Relaxed surfaces of LaMg2Zn4 (I4/mmm)

Miller indices refer to the conventional cell with roughly a = 7.0 Å, c = 5.6 Å. A slab's termination, or an adsorbate's site, needn't be the most stable one. Unless it was free, the lattice is the bulk crystal's, which may come from another functional.

A (101) slab with Cl added as an adsorbate (1 Cl, 4 La, 8 Mg and 16 Zn atoms), relaxed in r2SCAN with the first 15 atoms held:
29
Lattice="6.9678 0 0 0 8.9269 0 0 0 24.3513" pbc="T T F"
La 0 0.185 6.985
Mg 0 5.29 7.389
Mg 3.484 0.704 7.545
Zn 2.202 7.115 7.826
Zn 4.766 7.115 7.826
Zn 1.31 2.861 8.01
Zn 5.658 2.861 8.01
Zn 2.202 5.048 9.284
Zn 4.766 5.048 9.284
Zn 1.302 0.834 9.69
Zn 5.666 0.834 9.69
Mg 3.484 2.584 9.812
Mg 0 6.973 9.821
La 3.484 7.758 10.805
La 0 3.682 11.046
Mg 3.485 4.456 12.029
Mg 0.029 8.878 12.058
Zn 2.231 1.708 12.2
Zn 4.826 1.691 12.214
Zn 5.703 6.397 12.482
Zn 1.279 6.388 12.585
Zn 4.721 8.505 13.68
Zn 2.183 8.601 13.843
Zn 5.72 4.358 13.907
Zn 1.35 4.281 13.995
Mg 0.081 1.809 14.416
Mg 3.488 6.135 14.458
La 3.653 2.3 15.005
Cl 5.891 1.652 16.567

A (101) slab with Cl added as an adsorbate (1 Cl, 4 La, 8 Mg and 16 Zn atoms), relaxed in r2SCAN with the first 15 atoms held:
29
Lattice="6.9678 0 0 0 8.9269 0 0 0 24.3513" pbc="T T F"
La 0 0.185 6.985
Mg 0 5.29 7.389
Mg 3.484 0.704 7.545
Zn 2.202 7.115 7.826
Zn 4.766 7.115 7.826
Zn 1.31 2.861 8.01
Zn 5.658 2.861 8.01
Zn 2.202 5.048 9.284
Zn 4.766 5.048 9.284
Zn 1.302 0.834 9.69
Zn 5.666 0.834 9.69
Mg 3.484 2.584 9.812
Mg 0 6.973 9.821
La 3.484 7.758 10.805
La 0 3.682 11.046
Mg 6.967 8.86 12.038
Mg 3.484 4.438 12.067
Zn 2.193 1.708 12.223
Zn 4.774 1.71 12.222
Zn 1.279 6.374 12.559
Zn 5.688 6.373 12.562
Zn 2.192 8.575 13.788
Zn 4.772 8.577 13.789
Zn 1.295 4.289 13.987
Zn 5.668 4.285 13.988
Mg 6.966 1.798 14.265
Mg 3.483 6.164 14.479
La 3.477 2.29 15.223
Cl 3.387 1.925 17.766

A (101) slab with OH added as an adsorbate (1 H, 4 La, 8 Mg, 1 O and 16 Zn atoms), relaxed in r2SCAN with the first 15 atoms held:
30
Lattice="6.9678 0 0 0 8.9269 0 0 0 24.3513" pbc="T T F"
La 0 0.185 6.985
Mg 0 5.29 7.389
Mg 3.484 0.704 7.545
Zn 2.202 7.115 7.826
Zn 4.766 7.115 7.826
Zn 1.31 2.861 8.01
Zn 5.658 2.861 8.01
Zn 2.202 5.048 9.284
Zn 4.766 5.048 9.284
Zn 1.302 0.834 9.69
Zn 5.666 0.834 9.69
Mg 3.484 2.584 9.812
Mg 0 6.973 9.821
La 3.484 7.758 10.805
La 0 3.682 11.046
Mg 3.454 4.45 12.042
Mg 6.918 8.891 12.081
Zn 2.125 1.664 12.167
Zn 4.722 1.715 12.209
Zn 1.25 6.398 12.445
Zn 5.681 6.385 12.627
Zn 2.261 8.459 13.632
Zn 1.157 4.426 13.939
Zn 4.781 8.615 13.895
Zn 5.561 4.274 14.033
Mg 6.824 1.841 14.486
Mg 3.451 6.13 14.483
La 3.164 2.281 14.985
O 1.163 1.573 15.984
H 1.064 0.727 16.431

A (101) slab with OH added as an adsorbate (1 H, 4 La, 8 Mg, 1 O and 16 Zn atoms), relaxed in r2SCAN with the first 15 atoms held:
30
Lattice="6.9678 0 0 0 8.9269 0 0 0 24.3513" pbc="T T F"
La 0 0.185 6.985
Mg 0 5.29 7.389
Mg 3.484 0.704 7.545
Zn 2.202 7.115 7.826
Zn 4.766 7.115 7.826
Zn 1.31 2.861 8.01
Zn 5.658 2.861 8.01
Zn 2.202 5.048 9.284
Zn 4.766 5.048 9.284
Zn 1.302 0.834 9.69
Zn 5.666 0.834 9.69
Mg 3.484 2.584 9.812
Mg 0 6.973 9.821
La 3.484 7.758 10.805
La 0 3.682 11.046
Mg 0 8.862 12.038
Mg 3.484 4.433 12.069
Zn 2.195 1.714 12.231
Zn 4.772 1.714 12.231
Zn 1.279 6.372 12.556
Zn 5.689 6.372 12.556
Zn 2.194 8.583 13.792
Zn 4.774 8.583 13.792
Zn 1.295 4.288 13.986
Zn 5.673 4.288 13.986
Mg 0 1.801 14.254
Mg 3.484 6.174 14.462
La 3.484 2.295 15.301
O 3.484 2.106 17.391
H 3.484 1.938 18.334

A (101) slab (4 La, 8 Mg and 16 Zn atoms), relaxed in r2SCAN with the first 15 atoms held:
28
Lattice="6.9678 0 0 0 8.9269 0 0 0 24.3513" pbc="T T F"
La 0 0.185 6.985
Mg 0 5.29 7.389
Mg 3.484 0.704 7.545
Zn 2.202 7.115 7.826
Zn 4.766 7.115 7.826
Zn 1.31 2.861 8.01
Zn 5.658 2.861 8.01
Zn 2.202 5.048 9.284
Zn 4.766 5.048 9.284
Zn 1.302 0.834 9.69
Zn 5.666 0.834 9.69
Mg 3.484 2.584 9.812
Mg 0 6.973 9.821
La 3.484 7.758 10.805
La 0 3.682 11.046
Mg 3.471 4.46 12.027
Mg 6.96 8.858 12.049
Zn 2.168 1.674 12.161
Zn 4.775 1.682 12.165
Zn 1.279 6.389 12.548
Zn 5.689 6.388 12.57
Zn 2.157 8.578 13.85
Zn 4.775 8.586 13.846
Zn 1.252 4.318 14.021
Zn 5.66 4.3 14.009
Mg 6.955 1.797 14.322
Mg 3.47 6.158 14.439
La 3.464 2.334 14.879

A (101) slab (4 La, 8 Mg and 16 Zn atoms), relaxed in r2SCAN:
28
Lattice="5.6622 0 0 1.3749 5.4927 0 0 0 31.4343" pbc="T T F"
Mg 4.237 3.307 7.781
Zn 2.718 0.573 7.901
Zn 1.216 2.497 7.901
La 6.915 5.397 9.098
Mg 2.881 2.249 10.193
Zn 5.658 2.736 10.526
Zn 4.028 4.824 10.526
Zn 4.313 0.59 12.104
Zn 1.62 4.041 12.104
Mg 1.483 1.158 12.431
La 4.304 3.36 13.516
Mg 0.075 0.058 14.605
Zn 2.909 0.63 14.912
Zn 1.317 2.669 14.912
Zn 4.507 1.878 16.522
Zn 2.916 3.917 16.522
Mg 5.75 4.488 16.83
La 1.521 1.187 17.918
Mg 4.341 3.389 19.004
Zn 4.205 0.506 19.33
Zn 1.511 3.956 19.33
Zn 5.829 1.81 20.909
Zn 3.171 5.215 20.909
Mg 2.944 2.298 21.242
La 5.947 4.642 22.337
Zn 4.609 2.049 23.534
Zn 3.107 3.973 23.534
Mg 1.588 1.24 23.654

A (110) slab (3 La, 6 Mg and 12 Zn atoms), relaxed in r2SCAN with the first 7 atoms held:
21
Lattice="5.5803 0 0 2.7901 4.927 0 0 0 28.5792" pbc="T T F"
Zn 2.79 0 12.747
Mg 1.395 2.463 13.369
Mg 4.185 2.463 13.369
Zn 0 0 13.99
La 2.79 0 15.832
Zn 5.58 1.842 15.832
Zn 2.79 3.085 15.832
Zn 0 0 7.912
Mg 1.395 2.463 8.474
Mg 4.185 2.463 8.474
Zn 2.79 0 8.877
La 0 0 10.881
Zn 2.79 1.774 10.891
Zn 5.58 3.153 10.891
Zn 0 0 17.712
Mg 1.395 2.463 18.282
Mg 4.185 2.463 18.282
Zn 2.79 0 18.987
La 0 0 20.8
Zn 2.79 1.842 20.766
Zn 5.58 3.085 20.766

A (112) slab (5 La, 10 Mg and 20 Zn atoms), relaxed in r2SCAN:
35
Lattice="5.6622 0 0 0 9.854 0 0 0 27.1667" pbc="T T F"
Zn 5.281 0 8.261
Mg 4.206 2.545 8.518
Mg 4.206 7.308 8.518
Zn 1.298 1.806 8.754
Zn 1.298 8.048 8.754
La 1.253 4.927 8.893
Zn 2.945 0 9.583
Zn 4.024 4.927 10.218
Mg 2.825 2.452 11.072
Mg 2.825 7.402 11.072
Zn 5.63 3.087 11.177
Zn 5.63 6.767 11.177
La 5.635 0 11.356
Zn 1.591 4.927 12.079
Zn 2.713 0 12.63
Zn 4.287 1.888 13.583
Mg 1.456 2.463 13.583
La 4.287 4.927 13.583
Mg 1.456 7.391 13.583
Zn 4.287 7.966 13.583
Zn 0.2 0 14.537
Zn 1.322 4.927 15.087
La 2.94 0 15.81
Zn 2.944 3.087 15.99
Zn 2.944 6.767 15.99
Mg 0.087 2.452 16.094
Mg 0.087 7.402 16.094
Zn 4.55 4.927 16.949
Zn 5.629 0 17.584
La 1.66 4.927 18.274
Zn 1.614 1.806 18.412
Zn 1.614 8.048 18.412
Mg 4.369 2.545 18.649
Mg 4.369 7.308 18.649
Zn 3.294 0 18.905

A (211) slab (4 La, 8 Mg and 16 Zn atoms), relaxed in r2SCAN:
28
Lattice="5.6622 0 0 1.5375 8.7935 0 0 0 25.5056" pbc="T T F"
Mg 5.79 8.053 8.036
Zn 1.131 3.756 8.202
Zn 2.865 8.047 8.577
Zn 5.577 1.71 8.726
La 4.003 4.998 8.659
Mg 2.829 1.509 9.181
Zn 1.209 6.088 9.518
Zn 4.516 7.606 10.571
Mg 1.507 3.357 10.847
Zn 4.32 3.073 11.074
La 0.042 0.096 11.451
Zn 2.842 5.86 11.582
Mg 5.673 5.407 12.011
Zn 2.838 1.204 12.196
Zn 5.736 2.818 13.31
Mg 4.439 7.409 13.494
Zn 1.608 6.955 13.924
La 2.87 3.926 14.055
Zn 4.254 0.948 14.431
Mg 1.405 0.665 14.658
Zn 5.596 5.209 14.935
Zn 3.241 6.728 15.988
Mg 5.746 2.513 16.324
Zn 2.998 2.312 16.78
La 6.109 7.818 16.847
Zn 1.585 4.768 16.928
Zn 1.781 0.266 17.303
Mg 4.322 4.762 17.47

A (103) slab (12 La, 24 Mg and 48 Zn atoms), relaxed in r2SCAN:
84
Lattice="11.3649 0 0 4.272 13.2647 0 0 0 27.0948" pbc="T T F"
Zn 7.375 7.317 8.338
Zn 8.108 9.656 8.349
Mg 10.118 7.729 8.412
Mg 7.775 1.143 8.58
Zn 5.084 8.015 8.95
Zn 5.845 10.45 8.935
Mg 5.624 5.362 9.249
La 2.19 6.633 9.314
Mg 7.82 12.281 9.258
La 4.274 13.245 9.316
Zn 9.995 2.781 9.615
Zn 12.101 9.364 9.644
Zn 12.83 11.83 9.582
Zn 10.831 5.206 9.662
Mg 1.351 3.205 10.164
Zn 7.604 3.488 10.212
Zn 8.461 5.889 10.162
Mg 3.444 9.888 10.175
Zn 9.808 10.19 10.187
Zn 10.505 12.643 10.245
La 4.906 2.088 10.652
Mg 8.532 0.913 11.241
Mg 10.595 7.568 11.313
Zn 2.279 0.653 11.386
Zn 3.625 4.77 11.38
Zn 4.434 7.28 11.428
La 7.284 8.641 11.409
Zn 5.748 11.414 11.428
Mg 6.392 5.325 12.114
Zn 12.571 5.558 12.134
Mg 8.47 11.848 12.122
Zn 11.243 1.424 12.155
Zn 13.408 8.029 12.181
Zn 14.746 12.183 12.194
La 12.012 10.763 12.623
La 9.845 4.157 12.661
Zn 6.367 0.217 12.933
Zn 7.177 2.717 12.933
Mg 2.042 3.012 12.999
Mg 4.275 9.598 13.07
Zn 8.662 6.822 13.54
Zn 9.478 9.31 13.537
Zn 3.942 1.008 13.557
Zn 4.758 3.497 13.554
Mg 9.145 0.72 14.025
Mg 11.378 7.307 14.095
Zn 6.243 7.602 14.162
Zn 7.053 10.101 14.162
La 3.574 6.162 14.433
La 5.68 12.821 14.472
Zn 11.377 2.29 14.914
Zn 13.541 8.894 14.939
Zn 14.31 11.4 14.901
Zn 12.214 4.761 14.961
Mg 7.028 4.993 14.981
Mg 9.222 11.735 14.972
La 6.136 1.678 15.686
Zn 8.986 3.039 15.667
Zn 9.795 5.549 15.715
Zn 11.141 9.666 15.709
Zn 11.944 12.17 15.667
Mg 2.825 2.75 15.782
Mg 4.888 9.406 15.853
La 8.514 8.231 16.443
Zn 7.187 10.94 16.85
Zn 3.612 0.128 16.908
Mg 9.976 0.43 16.92
Zn 4.959 4.43 16.933
Zn 5.815 6.831 16.882
Mg 12.069 7.113 16.93
Zn 2.589 5.112 17.433
Zn 1.319 0.955 17.451
Zn 3.425 7.538 17.479
Zn 4.862 11.753 17.513
La 11.229 3.685 17.781
Mg 7.796 4.957 17.845
La 13.418 10.338 17.778
Mg 9.872 11.302 17.837
Zn 8.336 2.304 18.145
Zn 11.847 13.134 18.16
Mg 5.645 9.176 18.515
Zn 5.312 0.662 18.746
Mg 3.301 2.59 18.683
Zn 6.045 3.002 18.756
